Relaxed point defects in ScSbS3 (R-3)

Each is one defect in a periodic cell, named by the atoms that it adds and removes. Nearby atoms may have rearranged, and its site needn't be the most stable one. Unless it was free, the lattice is the bulk crystal's, which may come from another functional.

One S vacancy (S41Sb14Sc14), relaxed in r2SCAN+rVV10:
69
Lattice="3.2652 9.4258 -6.3109 -6.5304 7.5407 6.3109 9.7956 1.8852 6.3109" pbc="T T T"
Sc 3.248 9.39 -3.357
S 2.06 3.89 -1.66
S 2.288 7.632 -1.682
S 5.311 9.472 -1.707
S 8.753 11.175 -1.685
S 2.159 11.143 -1.613
S -0.935 13.345 -1.644
Sb 6.553 7.528 -0.653
Sb -0.004 7.521 -0.649
Sb 2.882 13.351 -0.455
Sb 0.283 15.062 0.335
Sb 3.365 9.455 0.548
Sb 9.768 9.435 0.619
Sb -0.012 3.795 0.677
S 0.984 9.448 1.628
S 1.286 13.075 1.582
S -2.416 15.018 1.617
S 4.174 14.955 1.637
S 1.224 1.853 1.72
S 4.213 3.705 1.688
S 7.627 5.775 1.731
S 4.462 7.439 1.701
S 7.488 9.348 1.697
S 4.398 11.416 1.734
S -2.19 11.465 1.686
S 10.831 11.477 1.72
S 7.749 13.115 1.731
S -2.041 7.436 1.821
S 1.006 5.72 1.941
Sc 9.81 5.652 3.049
Sc -0.017 11.316 3.024
Sc 6.527 11.301 3.048
Sc 3.251 16.965 2.953
Sc 3.28 5.616 3.081
Sc 0.118 7.761 3.167
Sc -3.284 13.268 3.242
Sc 6.496 7.538 3.288
Sc 3.347 13.153 3.336
Sc 3.282 1.942 3.365
Sc 9.824 13.208 3.392
S -1.074 13.101 4.52
S -4.309 7.386 4.626
S 8.693 7.414 4.593
S -0.965 9.495 4.619
S 2.031 11.394 4.61
S 2.303 15.149 4.57
S 5.305 17.03 4.603
S 8.851 3.844 4.666
S 2.36 3.851 4.73
S 5.341 5.73 4.654
S 2.132 7.392 4.655
S 5.566 9.465 4.659
S 8.59 11.356 4.651
S 5.466 13.021 4.672
Sb 6.549 3.754 5.741
Sb 3.262 9.418 5.734
Sb -3.282 9.471 5.747
Sb 6.535 15.177 5.82
Sb 3.195 5.461 6.777
Sb 0.013 11.331 6.952
Sb 6.525 11.299 6.959
S -2.165 7.733 7.998
S 4.237 7.723 7.955
S 1.225 9.398 8.021
S 4.24 11.248 8.032
S 4.434 14.988 7.987
S 7.531 5.614 8.149
Sc 6.288 7.564 9.184
Sc 3.263 9.431 9.655
